Relaxed structures: Fm-3m Cu(100) on P42/mnm CoF2(100)

9 cells of Cu(100) on 4 of CoF2(100), with [01-2] along [01-2]; the film is strained by +4.2% and −1.5% in the plane and −1.8% along its normal. The learned potential PET-MAD placed the film on the substrate, for up to three pairs of terminations. DFT then relaxed up to 6 Å on each side of the interface, with the rest of the substrate held and the rest of the film rigid, and the same atoms of each slab alone.

The interface (Co32Cu63F64), relaxed in r2SCAN+rVV10:
159
Lattice="6.3578 4.6316 0 -6.3578 4.6316 0 0 0 43.2" pbc="T T F"
F -0.003 1.695 6.525
F -3.182 6.327 6.525
F -0.003 6.327 6.525
F 3.176 6.327 6.525
Co -1.592 2.273 7.48
Co 1.587 2.273 7.48
Co -1.592 6.904 7.48
Co 1.587 6.904 7.48
F -3.179 3.332 8.357
F 0 3.332 8.357
F 3.179 3.332 8.357
F 0 7.963 8.357
F -4.769 5.594 8.977
F -1.59 5.594 8.977
F 1.589 5.594 8.977
F 4.768 5.594 8.977
Co -0.001 0.003 9.857
Co -3.18 4.634 9.857
Co -0.001 4.634 9.857
Co 3.178 4.634 9.857
F -4.77 3.704 10.756
F -1.591 3.704 10.756
F 1.588 3.704 10.756
F 4.767 3.704 10.756
F 0 1.393 11.293
F -3.179 6.025 11.293
F 0 6.025 11.293
F 3.179 6.025 11.293
Co -1.589 2.316 12.198
Co 1.589 2.316 12.198
Co -1.589 6.948 12.198
Co 1.589 6.948 12.198
F -3.179 3.226 13.108
F 0 3.226 13.108
F 3.179 3.226 13.108
F 0 7.858 13.108
F -4.768 5.542 13.604
F -1.589 5.542 13.604
F 1.589 5.542 13.604
F 4.768 5.542 13.604
Co 0 0 14.514
Co -3.179 4.632 14.514
Co 0 4.632 14.514
Co 3.179 4.632 14.514
F -4.768 3.721 15.424
F -1.589 3.721 15.424
F 1.589 3.721 15.424
F 4.768 3.721 15.424
F 0 1.406 15.92
F -3.179 6.037 15.92
F 0 6.037 15.92
F 3.179 6.037 15.92
Co -1.589 2.316 16.83
Co 1.589 2.316 16.83
Co -1.589 6.948 16.83
Co 1.589 6.948 16.83
F -3.179 3.226 17.74
F 0 3.226 17.74
F 3.179 3.226 17.74
F 0 7.858 17.74
F -4.768 5.542 18.235
F -1.589 5.542 18.235
F 1.589 5.542 18.235
F 4.768 5.542 18.235
Co 0 0 19.146
Co -3.179 4.632 19.146
Co 0 4.632 19.146
Co 3.179 4.632 19.146
F -4.769 3.675 20.011
F -1.586 3.682 20.013
F 1.589 3.682 20.02
F 4.766 3.676 20.02
F 0.003 1.351 20.636
F -3.179 5.973 20.643
F -0.001 5.964 20.648
F 3.182 5.978 20.638
Co -1.585 2.339 21.49
Co 1.59 2.329 21.494
Co -1.593 6.952 21.502
Co 1.59 6.958 21.495
F -0.007 7.963 22.248
F -3.174 3.341 22.254
F 0.009 3.322 22.303
F 3.17 3.324 22.284
F 1.583 5.635 23.049
F 4.774 5.665 23.035
F -1.588 5.64 23.073
F -4.761 5.68 23.07
Co -3.189 4.617 23.837
Co 3.183 4.642 23.813
Co 0.001 9.261 23.805
Co -0.013 4.621 23.853
F 1.574 8.106 24.324
F -1.623 3.469 24.424
F 4.757 3.507 24.364
F 1.57 3.523 24.494
Cu -2.542 1.966 26.295
Cu 0.995 2.468 26.289
Cu -4.699 3.587 26.339
Cu -1.167 4.133 26.339
Cu 2.381 4.64 26.341
Cu -3.267 5.614 26.343
Cu 0.272 6.105 26.323
Cu -1.836 7.639 26.324
Cu -0.441 0.498 26.36
Cu -0.793 2.29 28.03
Cu 2.741 2.796 28.04
Cu -2.918 3.807 28.045
Cu 0.614 4.321 28.033
Cu 4.144 4.845 28.035
Cu -5.035 5.372 28.045
Cu -1.501 5.884 28.043
Cu 2.032 6.403 28.029
Cu -0.085 7.932 28.056
Cu -0.452 0.483 29.808
Cu -2.555 2.011 29.805
Cu 0.975 2.531 29.801
Cu -4.681 3.565 29.801
Cu -1.155 4.083 29.801
Cu 2.373 4.601 29.803
Cu -3.268 5.622 29.814
Cu 0.272 6.128 29.812
Cu -1.854 7.68 29.8
Cu -0.796 2.277 31.564
Cu 2.736 2.792 31.564
Cu -2.915 3.821 31.564
Cu 0.617 4.335 31.564
Cu 4.149 4.85 31.564
Cu -5.035 5.365 31.564
Cu -1.503 5.879 31.564
Cu 2.029 6.394 31.564
Cu -0.09 7.938 31.564
Cu -0.445 0.476 33.283
Cu -2.564 2.02 33.283
Cu 0.968 2.535 33.283
Cu -4.683 3.564 33.283
Cu -1.151 4.079 33.283
Cu 2.381 4.593 33.283
Cu -3.27 5.622 33.283
Cu 0.262 6.137 33.283
Cu -1.857 7.681 33.283
Cu -0.799 2.275 35.031
Cu 2.733 2.789 35.031
Cu -2.918 3.819 35.031
Cu 0.614 4.333 35.031
Cu 4.146 4.848 35.031
Cu -5.037 5.363 35.031
Cu -1.505 5.877 35.031
Cu 2.027 6.392 35.031
Cu -0.092 7.936 35.031
Cu -0.446 0.473 36.715
Cu -2.565 2.017 36.715
Cu 0.967 2.532 36.715
Cu -4.684 3.561 36.715
Cu -1.152 4.075 36.715
Cu 2.38 4.59 36.715
Cu -3.272 5.619 36.715
Cu 0.261 6.134 36.715
Cu -1.859 7.678 36.715

The strained slab of Fm-3m Cu(100) alone (Cu63), relaxed in r2SCAN+rVV10:
63
Lattice="6.3578 4.6316 0 -6.3578 4.6316 0 0 0 24" pbc="T T F"
Cu -0.444 0.476 6.78
Cu -2.564 2.02 6.779
Cu 0.968 2.535 6.78
Cu -4.684 3.565 6.78
Cu -1.151 4.079 6.78
Cu 2.381 4.593 6.779
Cu -3.27 5.623 6.78
Cu 0.262 6.137 6.78
Cu -1.856 7.681 6.78
Cu -0.798 2.278 8.471
Cu 2.734 2.792 8.471
Cu -2.917 3.821 8.471
Cu 0.615 4.336 8.471
Cu 4.147 4.851 8.47
Cu -5.036 5.366 8.472
Cu -1.504 5.88 8.471
Cu 2.028 6.395 8.471
Cu -0.091 7.938 8.472
Cu -0.445 0.477 10.238
Cu -2.563 2.02 10.238
Cu 0.969 2.535 10.238
Cu -4.682 3.564 10.239
Cu -1.151 4.079 10.238
Cu 2.382 4.594 10.238
Cu -3.27 5.623 10.238
Cu 0.262 6.138 10.238
Cu -1.857 7.682 10.238
Cu -0.797 2.278 12.001
Cu 2.735 2.793 12.001
Cu -2.916 3.822 12.001
Cu 0.616 4.336 12.001
Cu 4.148 4.851 12.001
Cu -5.036 5.366 12.001
Cu -1.504 5.88 12.001
Cu 2.028 6.395 12.001
Cu -0.091 7.939 12.001
Cu -0.446 0.477 13.72
Cu -2.565 2.021 13.72
Cu 0.967 2.536 13.72
Cu -4.684 3.565 13.72
Cu -1.152 4.08 13.72
Cu 2.38 4.594 13.72
Cu -3.271 5.623 13.72
Cu 0.261 6.138 13.72
Cu -1.858 7.682 13.72
Cu -0.8 2.276 15.468
Cu 2.732 2.791 15.468
Cu -2.919 3.82 15.468
Cu 0.613 4.334 15.468
Cu 4.145 4.849 15.468
Cu -5.038 5.364 15.468
Cu -1.506 5.878 15.468
Cu 2.026 6.393 15.468
Cu -0.093 7.937 15.468
Cu -0.447 0.474 17.152
Cu -2.566 2.018 17.152
Cu 0.966 2.533 17.152
Cu -4.685 3.562 17.152
Cu -1.153 4.076 17.152
Cu 2.379 4.591 17.152
Cu -3.272 5.62 17.152
Cu 0.26 6.135 17.152
Cu -1.86 7.679 17.152
